Relaxed surfaces of SiFeCo2 (Fm-3m)

Miller indices refer to the conventional cell with roughly a = 5.6 Å. A slab's termination, or an adsorbate's site, needn't be the most stable one. Unless it was free, the lattice is the bulk crystal's, which may come from another functional.

A (110) slab (12 Co, 6 Fe and 6 Si atoms, net moment 34.3 μB), relaxed in r2SCAN:
24
Lattice="3.9601 0 0 0 5.6004 0 0 0 24.0401" pbc="T T F"
Si 0 0 7.068
Fe 0 2.8 7.06
Co 1.98 1.362 7.161
Co 1.98 4.238 7.161
Si 1.98 2.8 9.019
Fe 1.98 0 9.069
Co 0 1.408 9.076
Co 0 4.193 9.076
Si 0 0 11.029
Co 1.98 1.41 11.042
Fe 0 2.8 11.033
Co 1.98 4.19 11.042
Fe 1.98 0 13.007
Co 0 1.39 12.998
Si 1.98 2.8 13.011
Co 0 4.21 12.998
Si 0 0 15.021
Co 1.98 1.392 14.964
Fe 0 2.8 14.971
Co 1.98 4.208 14.964
Co 0 1.438 16.879
Co 0 4.162 16.879
Fe 1.98 0 16.98
Si 1.98 2.8 16.972

A (331) slab (32 Co, 16 Fe and 16 Si atoms, net moment 91.5 μB), relaxed in r2SCAN:
64
Lattice="7.9201 0 0 1.98 8.6307 0 0 0 24.4185" pbc="T T F"
Fe 3.962 2.661 7.224
Co 2.008 1.24 7.555
Co 5.905 1.238 7.561
Si 5.946 8.551 7.721
Si 1.974 8.569 7.775
Co 3.964 7.319 8.139
Co 7.92 7.298 8.138
Fe 2.003 5.896 8.33
Fe 5.916 5.906 8.328
Co 3.957 4.512 8.726
Co 7.919 4.581 8.771
Si 1.945 3.219 8.895
Si 5.974 3.221 8.891
Co 7.921 1.837 9.277
Co 3.958 1.802 9.367
Fe 1.972 0.458 9.702
Fe 5.946 0.461 9.704
Co 1.974 7.706 10.008
Co 5.943 7.717 10.002
Si 3.964 6.362 10.263
Si 7.915 6.363 10.269
Co 1.983 5.006 10.598
Co 5.938 5.002 10.609
Fe 3.962 3.63 10.93
Fe 7.919 3.624 10.909
Co 1.982 2.293 11.24
Co 5.938 2.298 11.244
Si 7.918 0.928 11.541
Si 3.962 0.902 11.593
Co 3.956 8.168 11.92
Co 7.924 8.173 11.922
Fe 1.979 6.811 12.213
Fe 5.941 6.816 12.205
Co 3.965 5.46 12.499
Co 7.916 5.455 12.496
Si 1.978 4.095 12.826
Si 5.942 4.069 12.877
Co 3.958 2.703 13.178
Co 7.922 2.699 13.174
Fe 1.978 1.366 13.488
Fe 5.942 1.373 13.51
Co 1.982 8.625 13.809
Co 5.937 8.621 13.821
Si 7.925 7.265 14.15
Si 3.956 7.266 14.156
Co 1.977 5.911 14.416
Co 5.946 5.921 14.41
Fe 3.968 4.539 14.717
Fe 7.914 4.536 14.715
Co 1.982 3.195 15.051
Co 5.939 3.16 15.141
Si 3.995 1.778 15.524
Si 7.887 1.776 15.528
Co 5.941 0.416 15.647
Co 1.983 0.485 15.692
Fe 2.004 7.721 16.091
Fe 5.917 7.732 16.089
Co 3.956 6.308 16.279
Co 7.92 6.329 16.28
Si 5.946 5.058 16.643
Si 1.974 5.077 16.697
Co 3.932 3.757 16.864
Co 7.955 3.758 16.858
Fe 1.978 2.336 17.194

A (211) slab (18 Co, 9 Fe and 9 Si atoms, net moment 52.2 μB), relaxed in r2SCAN:
36
Lattice="3.9601 0 0 0 9.7001 0 0 0 23.2854" pbc="T T F"
Fe 1.98 8.156 7.132
Co 1.98 0.934 7.23
Si 1.98 3.298 7.192
Co 1.98 5.648 7.191
Fe 0 4.812 8.121
Si 0 9.699 8.104
Co 0 2.401 8.249
Co 0 7.281 8.19
Si 1.98 6.442 9.345
Co 1.98 8.894 9.35
Fe 1.98 1.628 9.409
Co 1.98 4.04 9.424
Co 0 0.792 10.512
Si 0 3.226 10.495
Co 0 5.648 10.497
Fe 0 8.076 10.474
Si 1.98 0 11.643
Fe 1.98 4.85 11.643
Co 1.98 7.269 11.607
Co 1.98 2.431 11.679
Fe 0 1.624 12.811
Co 0 4.053 12.788
Si 0 6.474 12.79
Co 0 8.909 12.773
Co 1.98 0.806 13.936
Si 1.98 3.259 13.94
Co 1.98 5.66 13.862
Fe 1.98 8.072 13.876
Co 0 7.3 15.036
Co 0 2.419 15.095
Si 0 0.001 15.181
Fe 0 4.888 15.164
Co 1.98 4.052 16.094
Si 1.98 6.403 16.093
Co 1.98 8.766 16.055
Fe 1.98 1.544 16.153

A (210) slab (36 Co, 18 Fe and 18 Si atoms, net moment 103.1 μB), relaxed in r2SCAN:
72
Lattice="5.6004 0 0 0 12.5228 0 0 0 25.4105" pbc="T T F"
Fe 2.8 0.003 7.15
Si 0 12.419 7.224
Co 1.451 4.363 7.827
Co 4.149 4.363 7.827
Co 1.406 10.661 7.828
Co 4.194 10.661 7.828
Fe 0 2.51 8.242
Si 2.8 2.528 8.348
Fe 2.8 8.742 8.319
Si 0 8.768 8.33
Co 1.416 0.633 8.985
Co 4.184 0.633 8.985
Co 1.368 6.886 8.992
Co 4.232 6.886 8.992
Si 0 5.008 9.54
Fe 2.8 5.046 9.557
Fe 0 11.268 9.626
Si 2.8 11.266 9.612
Co 1.386 3.104 10.22
Co 4.215 3.104 10.22
Co 1.41 9.389 10.233
Co 4.19 9.389 10.233
Si 0 1.245 10.836
Fe 2.8 1.26 10.839
Fe 0 7.508 10.815
Si 2.8 7.483 10.787
Co 1.391 5.632 11.473
Co 4.21 5.632 11.473
Co 1.408 11.903 11.486
Co 4.192 11.903 11.486
Fe 0 3.759 12.062
Si 2.8 3.761 12.053
Si 0 10.01 12.087
Fe 2.8 10.012 12.096
Co 1.399 1.878 12.705
Co 4.202 1.878 12.705
Co 1.412 8.14 12.705
Co 4.188 8.14 12.705
Si 0 6.269 13.324
Fe 2.8 6.268 13.315
Fe 0 12.521 13.348
Si 2.8 12.519 13.357
Co 1.408 4.377 13.925
Co 4.192 4.377 13.925
Co 1.391 10.647 13.937
Co 4.21 10.647 13.937
Si 0 2.512 14.575
Fe 2.8 2.497 14.571
Fe 0 8.771 14.596
Si 2.8 8.797 14.624
Co 1.386 0.652 15.191
Co 4.215 0.652 15.191
Co 1.41 6.891 15.178
Co 4.19 6.891 15.178
Fe 0 5.012 15.784
Si 2.8 5.014 15.798
Fe 2.8 11.234 15.854
Si 0 11.272 15.871
Co 1.416 3.124 16.425
Co 4.184 3.124 16.425
Co 1.368 9.394 16.418
Co 4.232 9.394 16.418
Si 2.8 1.229 17.062
Si 0 7.512 17.08
Fe 2.8 7.538 17.091
Fe 0 1.247 17.169
Co 1.406 5.618 17.583
Co 4.194 5.618 17.583
Co 1.451 11.917 17.584
Co 4.149 11.917 17.584
Si 0 3.86 18.186
Fe 2.8 3.754 18.261
